Relaxed point defects in Ag3As2K2Cs7I6 (R-3m)

Each is one defect in a periodic cell, named by the atoms that it adds and removes. Nearby atoms may have rearranged, and its site needn't be the most stable one. Unless it was free, the lattice is the bulk crystal's, which may come from another functional.

One I vacancy (Ag18As12Cs42I35K12, net moment 1 μB), relaxed in r2SCAN+rVV10:
119
Lattice="-9.3939 -5.4236 0 18.7879 0 0 3.1313 1.8079 46.2481" pbc="T T T"
K -6.267 -3.618 1.54
K 0.004 -3.618 1.54
K 6.262 -3.611 1.54
As -3.131 -1.808 1.679
As 3.131 -1.808 1.699
As 9.394 -1.808 1.699
Ag -3.132 -3.621 3.466
Ag 3.133 -3.628 3.474
Ag 9.391 -3.628 3.474
Ag -1.562 -0.902 3.466
Ag 1.554 -0.9 3.474
Ag 4.706 -0.896 3.474
Ag 7.819 -0.896 3.474
Ag 10.971 -0.9 3.474
Ag 14.086 -0.902 3.466
K -6.263 -3.616 5.159
K 0 -3.616 5.159
K 6.262 -3.615 5.159
As -0.007 -0.004 5.276
As 6.262 0.008 5.276
As 12.532 -0.004 5.276
Cs -3.131 -1.808 6.983
Cs 3.131 -1.808 6.984
Cs 9.394 -1.808 6.984
I -6.264 -3.616 8.521
I 0.001 -3.616 8.521
I 6.263 -3.615 8.521
Cs -0.001 0 9.711
Cs 6.263 0.001 9.711
Cs 12.526 0 9.711
I -3.131 -1.808 11.084
I 3.131 -1.808 11.083
I 9.394 -1.808 11.083
Cs -6.263 -3.616 12.466
Cs 0 -3.616 12.466
Cs 6.263 -3.616 12.466
I 0 0 13.774
I 6.263 0 13.774
I 12.525 0 13.774
Cs -3.131 -1.808 15.115
Cs 3.131 -1.808 15.114
Cs 9.394 -1.808 15.114
I -6.263 -3.616 16.464
I 0 -3.616 16.464
I 6.263 -3.616 16.464
Cs 0 0 17.8
Cs 6.263 0 17.8
Cs 12.525 0 17.8
I -3.131 -1.808 19.14
I 3.131 -1.808 19.14
I 9.394 -1.808 19.14
Cs -6.263 -3.616 20.482
Cs 0 -3.616 20.482
Cs 6.262 -3.616 20.482
I 0 0 21.821
I 6.263 0 21.821
I 12.525 0 21.821
Cs -3.131 -1.808 23.161
Cs 3.131 -1.808 23.161
Cs 9.394 -1.808 23.161
I -6.263 -3.616 24.501
I 0 -3.616 24.501
I 6.262 -3.616 24.501
Cs 0 0 25.839
Cs 6.263 0 25.84
Cs 12.525 0 25.84
I -3.131 -1.808 27.181
I 3.131 -1.808 27.181
I 9.394 -1.809 27.181
Cs -6.263 -3.616 28.521
Cs 0 -3.616 28.521
Cs 6.263 -3.616 28.521
I 6.263 0 29.85
I 12.525 0 29.85
I 0 0 29.858
Cs -3.134 -1.81 31.201
Cs 3.134 -1.81 31.201
Cs 9.394 -1.804 31.201
I -6.266 -3.617 32.546
I 0 -3.612 32.546
I 6.266 -3.617 32.546
Cs 0 0 33.839
Cs 6.263 0 33.836
Cs 12.525 0 33.836
I -3.127 -1.805 35.23
I 3.127 -1.805 35.23
I 9.394 -1.813 35.23
Cs -6.333 -3.656 36.641
Cs 6.332 -3.656 36.641
Cs 0 -3.535 36.641
I 6.263 0 37.714
I 12.525 0 37.714
Cs -3.18 -1.836 39.236
Cs 3.18 -1.836 39.236
Cs 9.394 -1.752 39.236
K 0 0 40.783
As -6.283 -3.628 40.89
As 0 -3.592 40.89
As 6.283 -3.628 40.89
K 6.262 0 41.06
K 12.525 0 41.06
Ag -4.731 -2.731 42.71
Ag -1.557 -2.696 42.696
Ag 1.557 -2.696 42.697
Ag 4.73 -2.731 42.71
Ag 7.837 -2.727 42.697
Ag 10.95 -2.727 42.697
Ag 3.113 0 42.697
Ag 9.394 0.039 42.71
Ag 15.674 0 42.696
As -3.147 -1.817 44.476
As 3.147 -1.817 44.476
As 9.394 -1.79 44.476
K 0 0 44.576
K 6.262 0 44.646
K 12.525 0 44.646
Cs 0 -3.603 46.213
Cs 3.12 1.801 46.213
Cs 15.667 1.801 46.213
